Relaxed structures from a DFT study of Ga on As's site at the perfect screw dislocation in GaAs (F-43m)

They can include metastable forms and reference structures, such as a clean host or a free molecule. Learned potentials proposed many of the starting structures, and made any amorphous part.

The defect in the dipole's cell (As287Ga289), relaxed in r2SCAN:
576
Lattice="21.2493 -19.6576 2.0034 20.655 19.6576 -2.0062 0 0 16.0337" pbc="T T T"
Ga 30.106 10.245 -0.968
As 13.843 9.335 -0.753
As 27.779 9.466 -0.754
Ga 13.84 6.883 -0.682
As 25.476 6.178 -0.568
Ga 16.154 10.175 -0.6
Ga 23.125 10.26 -0.569
As 16.148 12.631 -0.564
Ga 25.426 13.56 -0.59
As 18.515 6.122 -0.51
Ga 20.825 6.963 -0.492
As 20.811 9.419 -0.532
As 23.112 12.717 -0.505
Ga 18.455 13.473 -0.472
Ga 18.548 3.669 -0.368
As 18.426 15.928 -0.322
Ga 20.726 16.782 -0.291
Ga 40.692 0.399 0.032
As 20.636 19.232 -0.025
Ga 5.776 0.481 0.115
Ga 33.57 0.519 0.063
As 25.727 -3.65 0.374
Ga 14.126 -2.952 0.379
As 5.681 2.92 0.386
Ga 28.053 -2.816 0.455
Ga 30.266 0.625 0.509
Ga 36.001 3.661 0.462
Ga 8 3.69 0.619
As 11.855 -3.876 0.694
As 33.664 2.901 0.685
As 8.008 6.155 0.73
As 30.404 -6.958 0.825
Ga 11.812 -6.29 0.774
Ga 31.292 6.977 0.913
As 10.337 9.392 0.976
As 31.292 9.431 0.988
As 9.459 -6.959 1.123
Ga 10.329 6.932 1.058
Ga 32.713 -6.156 1.195
As 28.953 6.253 1.214
Ga 12.669 10.163 1.206
As 32.683 -3.679 1.269
As 12.73 2.781 1.326
Ga 28.968 3.827 1.288
Ga 26.616 10.285 1.291
As 15.021 6.085 1.368
Ga 24.309 6.996 1.442
As 17.325 9.375 1.421
As 24.298 9.454 1.419
As 26.613 12.746 1.366
Ga 14.974 13.456 1.422
Ga 7.035 -2.766 1.53
Ga 15.035 3.629 1.514
As 21.997 6.155 1.519
Ga 17.335 6.919 1.47
Ga 19.637 10.215 1.473
As 19.622 12.671 1.526
Ga 21.93 13.514 1.524
As 4.733 -3.638 1.589
Ga 34.997 -2.914 1.57
As 26.688 2.897 1.56
As 10.711 -0.565 1.66
As 19.721 2.85 1.672
Ga 22.024 3.699 1.653
As 21.891 15.967 1.684
Ga 26.726 0.424 1.844
As 34.851 -0.453 1.93
As 24.427 -0.395 1.947
Ga 12.949 0.368 1.915
As 17.517 -0.452 2.015
Ga 2.263 0.436 2.008
Ga 19.812 0.403 1.956
Ga 37.192 0.387 2.031
As 6.948 -0.333 2.097
As 19.99 -16.809 2.302
Ga 22.298 -15.956 2.312
As 22.216 -3.685 2.277
Ga 17.579 -2.901 2.268
Ga 24.521 -2.836 2.31
As 22.278 -13.502 2.446
As 19.933 -6.98 2.438
Ga 22.244 -6.139 2.438
As 15.276 -3.746 2.4
As 37.165 2.828 2.41
Ga 4.526 3.728 2.407
Ga 17.635 -12.723 2.499
Ga 24.591 -12.665 2.516
As 17.627 -10.268 2.545
As 24.592 -10.207 2.543
Ga 19.941 -9.435 2.491
Ga 15.285 -6.198 2.538
As 15.317 -13.542 2.605
As 26.915 -6.909 2.597
As 29.278 -3.636 2.603
Ga 10.61 -2.909 2.613
Ga 26.907 -9.366 2.673
As 9.174 3.008 2.721
Ga 12.969 -9.463 2.764
As 12.972 -7.015 2.776
Ga 29.247 -6.108 2.774
Ga 32.472 3.718 2.806
As 32.473 6.164 2.868
Ga 30.111 10.262 3.045
Ga 9.069 0.604 3.069
Ga 30.067 0.653 3.069
As 11.524 6.101 3.131
As 33.921 -7.046 3.192
Ga 8.286 -6.092 3.192
Ga 11.525 3.635 3.225
Ga 31.577 -2.934 3.347
As 30.129 3.062 3.287
Ga 13.845 6.907 3.331
Ga 27.783 7.018 3.272
As 13.835 9.366 3.261
As 27.784 9.473 3.268
As 8.311 -3.623 3.366
As 25.475 6.182 3.438
Ga 16.152 10.188 3.405
Ga 23.121 10.253 3.44
As 16.141 12.646 3.439
Ga 25.421 13.552 3.411
As 18.508 6.11 3.497
Ga 20.82 6.955 3.514
As 20.808 9.412 3.476
As 23.108 12.709 3.502
Ga 18.451 13.483 3.537
As 36.206 -3.741 3.555
As 16.225 2.807 3.578
Ga 18.537 3.655 3.641
Ga 25.501 3.725 3.551
Ga 38.509 -2.903 3.7
Ga 3.536 -2.833 3.652
As 23.197 2.886 3.673
As 18.417 15.939 3.689
Ga 20.718 16.79 3.723
As 27.929 -0.338 3.887
Ga 23.278 0.437 3.931
As 38.438 -0.45 3.966
As 3.373 -0.395 3.994
As 20.991 -0.421 3.974
Ga 16.275 0.37 3.959
Ga 40.733 0.403 4.013
As 20.626 19.239 4.004
As 13.944 -0.481 4.065
Ga 5.643 0.438 4.077
Ga 33.914 0.387 4.094
As 23.47 -16.773 4.291
Ga 18.824 -15.993 4.343
As 18.748 -3.721 4.285
Ga 21.05 -2.87 4.251
Ga 18.77 -6.174 4.436
As 25.705 -3.638 4.381
Ga 14.082 -2.924 4.385
Ga 28.014 -2.781 4.446
As 31.702 -0.59 4.363
As 5.703 2.905 4.395
As 18.801 -13.536 4.481
As 25.758 -13.477 4.526
Ga 21.114 -12.695 4.461
As 21.108 -10.238 4.498
Ga 23.423 -9.399 4.531
As 16.46 -7.011 4.527
As 23.417 -6.941 4.469
Ga 35.982 3.647 4.479
Ga 16.464 -9.463 4.567
Ga 25.734 -6.099 4.556
Ga 14.151 -12.734 4.66
Ga 28.073 -12.66 4.695
As 14.15 -10.287 4.72
As 28.076 -10.208 4.699
As 11.745 -3.654 4.679
As 33.678 2.802 4.672
Ga 7.993 3.828 4.678
As 30.415 -6.978 4.842
Ga 11.759 -6.138 4.776
As 7.986 6.249 4.753
Ga 30.404 -9.432 4.928
Ga 31.276 6.975 4.933
As 10.34 9.402 4.986
As 31.286 9.429 4.999
As 9.45 -6.934 5.14
Ga 10.334 6.946 5.064
Ga 32.766 -6.308 5.19
As 28.954 6.198 5.247
Ga 12.668 10.169 5.244
As 32.807 -3.891 5.274
Ga 26.603 10.294 5.299
As 12.724 2.731 5.365
Ga 28.939 3.742 5.366
As 15.018 6.064 5.373
As 17.323 9.373 5.424
As 24.294 9.447 5.427
As 26.597 12.745 5.377
Ga 14.98 13.44 5.446
Ga 7.051 -2.807 5.506
Ga 15.035 3.601 5.531
As 21.992 6.153 5.526
Ga 17.332 6.912 5.478
Ga 24.303 6.989 5.453
Ga 19.637 10.215 5.481
As 19.623 12.674 5.532
Ga 21.934 13.518 5.531
As 4.736 -3.653 5.591
Ga 35.072 -2.955 5.589
As 26.64 2.925 5.581
Ga 9.031 0.552 5.677
As 19.72 2.849 5.676
Ga 22.023 3.699 5.658
As 21.896 15.975 5.692
Ga 26.727 0.481 5.847
Ga 19.801 0.4 5.928
As 17.515 -0.459 5.96
As 35.138 -0.505 5.965
As 6.818 -0.388 6.032
As 24.432 -0.383 5.969
Ga 37.376 0.38 6.044
Ga 12.857 0.328 6.13
Ga 2.266 0.437 6.056
As 20.002 -16.807 6.308
Ga 22.305 -15.96 6.316
As 22.215 -3.683 6.293
Ga 17.569 -2.906 6.261
Ga 24.518 -2.826 6.328
As 15.268 -3.755 6.38
As 37.191 2.816 6.406
Ga 4.525 3.726 6.39
As 22.285 -13.505 6.453
Ga 17.632 -12.726 6.511
Ga 24.596 -12.666 6.525
Ga 19.94 -9.435 6.503
As 19.932 -6.979 6.451
Ga 15.281 -6.207 6.533
Ga 22.244 -6.138 6.45
As 15.317 -13.554 6.625
As 17.626 -10.27 6.559
As 24.589 -10.212 6.551
As 26.902 -6.936 6.599
As 29.228 -3.666 6.58
Ga 12.962 -9.466 6.741
Ga 26.908 -9.393 6.675
As 12.961 -7.013 6.723
As 9.167 2.865 6.653
Ga 29.223 -6.124 6.772
Ga 10.609 -3.011 6.828
Ga 32.429 3.652 6.802
As 31.646 -0.602 6.927
As 32.458 6.118 6.863
As 10.697 -0.587 7.083
As 11.508 6.092 7.133
Ga 30.103 10.251 7.057
Ga 8.265 -6.1 7.214
Ga 31.565 -3.033 7.161
Ga 11.48 3.632 7.201
As 33.916 -7.039 7.257
As 30.115 2.888 7.319
Ga 13.842 6.876 7.334
Ga 27.767 7.039 7.26
As 13.845 9.327 7.262
As 27.773 9.482 7.268
As 8.268 -3.644 7.406
Ga 16.155 10.171 7.417
Ga 23.125 10.258 7.449
Ga 25.426 13.558 7.428
As 18.517 6.12 7.507
As 25.467 6.184 7.452
Ga 20.828 6.96 7.526
As 20.812 9.417 7.486
As 16.147 12.628 7.455
As 23.111 12.716 7.513
Ga 18.453 13.474 7.549
As 36.214 -3.765 7.601
As 16.25 2.813 7.596
Ga 25.484 3.728 7.596
Ga 38.508 -2.91 7.725
Ga 3.546 -2.826 7.659
As 23.181 2.887 7.687
Ga 18.551 3.667 7.651
As 18.417 15.93 7.708
Ga 20.717 16.783 7.735
As 27.767 -0.402 7.927
Ga 33.795 0.326 7.882
Ga 23.229 0.436 7.929
As 38.452 -0.463 8.037
As 3.46 -0.384 8.02
As 20.937 -0.421 7.981
Ga 16.443 0.378 7.965
As 20.617 19.23 8.023
As 14.196 -0.502 8.054
Ga 40.726 0.4 8.055
Ga 5.769 0.479 8.137
As 23.467 -16.77 8.305
Ga 18.834 -15.986 8.349
As 18.727 -3.72 8.292
Ga 21.029 -2.87 8.257
Ga 29.958 0.572 8.268
Ga 18.755 -6.175 8.444
As 25.696 -3.664 8.39
Ga 14.128 -2.951 8.396
As 5.679 2.918 8.404
As 18.807 -13.535 8.488
As 25.761 -13.477 8.538
Ga 21.117 -12.696 8.466
As 21.108 -10.242 8.505
Ga 23.421 -9.406 8.54
As 16.442 -7.01 8.537
As 23.411 -6.952 8.478
Ga 28.008 -2.821 8.472
Ga 35.97 3.612 8.463
Ga 16.448 -9.466 8.577
Ga 25.725 -6.118 8.563
As 33.664 2.737 8.638
Ga 7.998 3.687 8.636
Ga 14.128 -12.736 8.666
Ga 28.069 -12.64 8.74
As 14.125 -10.274 8.727
As 28.075 -10.192 8.725
As 11.856 -3.874 8.711
As 8.005 6.151 8.747
As 30.404 -6.963 8.843
Ga 11.812 -6.288 8.794
Ga 30.409 -9.425 8.94
Ga 31.286 6.965 8.932
As 10.334 9.383 8.991
As 31.291 9.423 9.006
As 9.458 -6.954 9.143
Ga 10.328 6.926 9.074
Ga 32.715 -6.17 9.202
As 28.941 6.262 9.234
Ga 12.666 10.151 9.218
As 32.701 -3.694 9.287
As 12.73 2.781 9.344
Ga 28.954 3.841 9.305
Ga 26.614 10.286 9.317
As 15.021 6.084 9.387
As 17.325 9.373 9.439
As 24.297 9.454 9.44
As 26.614 12.747 9.387
Ga 14.967 13.439 9.443
Ga 7.033 -2.766 9.549
Ga 15.037 3.627 9.533
As 21.997 6.153 9.54
Ga 17.336 6.917 9.488
Ga 24.308 6.997 9.467
Ga 19.637 10.213 9.491
As 19.62 12.669 9.545
Ga 21.929 13.512 9.542
As 4.731 -3.64 9.607
Ga 35.023 -2.935 9.591
As 26.67 2.902 9.582
As 10.713 -0.564 9.677
As 19.722 2.849 9.695
Ga 22.025 3.697 9.681
As 21.888 15.965 9.705
As 34.902 -0.489 9.924
Ga 12.951 0.368 9.932
Ga 26.606 0.429 9.889
As 17.519 -0.453 10.039
As 24.341 -0.402 9.984
Ga 2.249 0.432 10.043
Ga 19.815 0.402 9.986
Ga 37.208 0.372 10.033
As 6.946 -0.332 10.117
As 20.001 -16.807 10.32
Ga 22.303 -15.955 10.33
As 22.198 -3.695 10.295
Ga 17.579 -2.903 10.288
Ga 24.499 -2.843 10.329
As 15.276 -3.748 10.418
As 37.158 2.815 10.418
Ga 4.522 3.723 10.426
As 22.28 -13.501 10.464
Ga 17.622 -12.741 10.514
Ga 24.592 -12.667 10.533
Ga 19.933 -9.445 10.508
As 19.923 -6.989 10.455
Ga 22.233 -6.148 10.455
As 15.305 -13.58 10.617
As 17.618 -10.283 10.562
As 24.59 -10.21 10.56
As 26.908 -6.916 10.611
Ga 15.284 -6.201 10.556
As 29.266 -3.643 10.597
Ga 10.612 -2.907 10.631
Ga 26.904 -9.371 10.69
As 9.172 3.008 10.738
Ga 12.966 -9.467 10.782
As 12.971 -7.019 10.793
Ga 29.238 -6.11 10.784
Ga 30.025 0.608 10.808
Ga 32.475 3.644 10.775
As 32.477 6.111 10.861
Ga 9.069 0.605 11.085
As 11.523 6.1 11.149
Ga 30.11 10.261 11.059
As 33.916 -7.061 11.201
Ga 8.285 -6.089 11.211
Ga 11.524 3.635 11.243
Ga 31.567 -2.909 11.323
As 30.134 3.001 11.251
Ga 13.842 6.908 11.348
Ga 27.789 7.009 11.298
As 13.831 9.368 11.279
As 27.786 9.467 11.291
As 8.312 -3.621 11.383
Ga 16.15 10.184 11.425
Ga 25.422 13.551 11.43
As 18.508 6.11 11.517
As 25.477 6.184 11.463
Ga 20.82 6.955 11.533
As 20.808 9.411 11.494
Ga 23.121 10.252 11.459
As 16.136 12.641 11.462
As 23.11 12.708 11.519
As 36.188 -3.763 11.591
As 16.225 2.807 11.597
Ga 25.508 3.727 11.576
Ga 18.446 13.48 11.555
Ga 38.482 -2.909 11.73
Ga 3.533 -2.836 11.672
As 23.204 2.885 11.703
Ga 18.537 3.654 11.662
As 18.408 15.936 11.71
Ga 20.71 16.785 11.742
As 27.927 -0.343 11.849
As 38.353 -0.46 12.03
As 3.372 -0.398 12.019
As 20.991 -0.421 12.016
Ga 16.276 0.37 11.98
Ga 23.278 0.436 11.99
Ga 33.846 0.351 12.04
As 20.609 19.234 12.027
As 13.945 -0.481 12.084
Ga 5.642 0.437 12.098
Ga 40.673 0.392 12.062
As 31.624 -0.573 12.176
As 23.465 -16.776 12.313
As 18.748 -3.724 12.306
Ga 21.05 -2.871 12.275
Ga 18.813 -15.998 12.354
As 25.694 -3.648 12.39
Ga 14.083 -2.924 12.403
Ga 27.997 -2.784 12.435
As 5.702 2.904 12.413
As 18.796 -13.542 12.496
As 25.753 -13.483 12.544
Ga 21.108 -12.7 12.476
As 21.103 -10.243 12.514
Ga 23.417 -9.405 12.547
As 16.457 -7.017 12.545
As 23.41 -6.947 12.484
Ga 18.767 -6.178 12.455
Ga 35.964 3.637 12.483
Ga 16.459 -9.471 12.583
Ga 25.725 -6.108 12.569
Ga 14.143 -12.753 12.666
Ga 28.069 -12.667 12.712
As 14.147 -10.302 12.734
As 28.069 -10.218 12.716
As 11.746 -3.655 12.696
As 33.669 2.778 12.677
Ga 7.993 3.828 12.696
As 30.402 -6.997 12.849
Ga 11.759 -6.139 12.792
As 7.984 6.248 12.771
Ga 30.396 -9.445 12.941
Ga 31.285 6.96 12.923
As 10.336 9.402 13.003
As 31.288 9.418 13.005
Ga 10.332 6.947 13.082
As 9.45 -6.935 13.156
Ga 32.751 -6.326 13.191
As 32.756 -3.924 13.265
As 28.977 6.154 13.258
Ga 12.663 10.177 13.262
Ga 26.605 10.291 13.318
As 12.722 2.731 13.382
Ga 28.982 3.678 13.355
As 15.015 6.067 13.391
As 17.322 9.372 13.442
As 24.294 9.448 13.447
As 26.599 12.743 13.396
Ga 7.054 -2.808 13.522
Ga 15.032 3.604 13.548
As 21.993 6.155 13.546
Ga 17.33 6.913 13.496
Ga 24.304 6.99 13.473
Ga 19.636 10.214 13.497
As 19.624 12.672 13.546
Ga 14.969 13.441 13.465
Ga 21.936 13.517 13.546
As 4.739 -3.655 13.607
Ga 35.004 -2.994 13.61
As 26.67 2.911 13.598
Ga 9.034 0.552 13.692
As 19.722 2.849 13.697
Ga 22.026 3.701 13.68
As 21.901 15.973 13.703
Ga 26.839 0.47 13.874
As 17.514 -0.46 13.984
As 34.894 -0.548 14.044
As 6.824 -0.389 14.047
As 24.509 -0.378 14.009
Ga 19.8 0.4 13.96
Ga 12.854 0.328 14.146
Ga 2.255 0.435 14.075
Ga 37.21 0.354 14.117
As 19.981 -16.815 14.327
Ga 22.29 -15.97 14.335
As 22.227 -3.679 14.313
Ga 17.57 -2.906 14.281
Ga 24.535 -2.823 14.348
As 15.269 -3.756 14.398
As 37.15 2.808 14.43
Ga 4.521 3.724 14.407
As 22.274 -13.514 14.47
Ga 17.627 -12.731 14.525
Ga 24.587 -12.675 14.543
Ga 19.939 -9.436 14.52
As 19.935 -6.979 14.469
Ga 15.281 -6.208 14.549
Ga 22.248 -6.136 14.468
As 15.313 -13.562 14.635
As 17.625 -10.273 14.576
As 24.58 -10.222 14.567
As 26.889 -6.954 14.611
As 29.202 -3.706 14.574
Ga 26.898 -9.406 14.692
As 12.962 -7.017 14.738
Ga 31.72 -0.673 14.69
As 9.168 2.865 14.67
Ga 12.963 -9.47 14.752
Ga 29.209 -6.149 14.778
Ga 10.609 -3.012 14.844
Ga 32.45 3.697 14.807
As 32.468 6.15 14.87
As 10.697 -0.587 15.1
Ga 8.265 -6.101 15.23
Ga 31.517 -3.018 15.153
Ga 11.479 3.635 15.218
As 11.508 6.095 15.151
As 33.904 -7.031 15.272
As 30.176 2.861 15.349
Ga 27.782 7.018 15.264
As 8.269 -3.645 15.422
As 36.191 -3.763 15.617
As 16.248 2.814 15.612
Ga 25.503 3.722 15.603
Ga 38.488 -2.918 15.743
Ga 3.55 -2.826 15.671
As 23.196 2.886 15.702
As 28.04 -0.383 15.943
Ga 23.269 0.435 15.947
As 3.47 -0.383 16.027
As 20.965 -0.416 16.001
Ga 16.436 0.379 15.981
As 14.192 -0.503 16.07
As 38.399 -0.469 16.057
As 23.461 -16.772 16.322
As 18.736 -3.715 16.309
Ga 21.04 -2.865 16.274
Ga 18.81 -16.003 16.367
As 18.796 -13.544 16.505
Ga 21.109 -12.702 16.483
As 21.107 -10.244 16.522
As 23.421 -6.946 16.495
Ga 18.761 -6.169 16.461
As 25.758 -13.478 16.555
Ga 16.454 -9.459 16.592
Ga 23.422 -9.404 16.557
As 16.447 -7.004 16.554
Ga 25.74 -6.11 16.577
Ga 14.141 -12.723 16.676
As 14.131 -10.263 16.742
As 28.074 -10.191 16.742
Ga 28.068 -12.639 16.757
Ga 30.409 -9.419 16.958
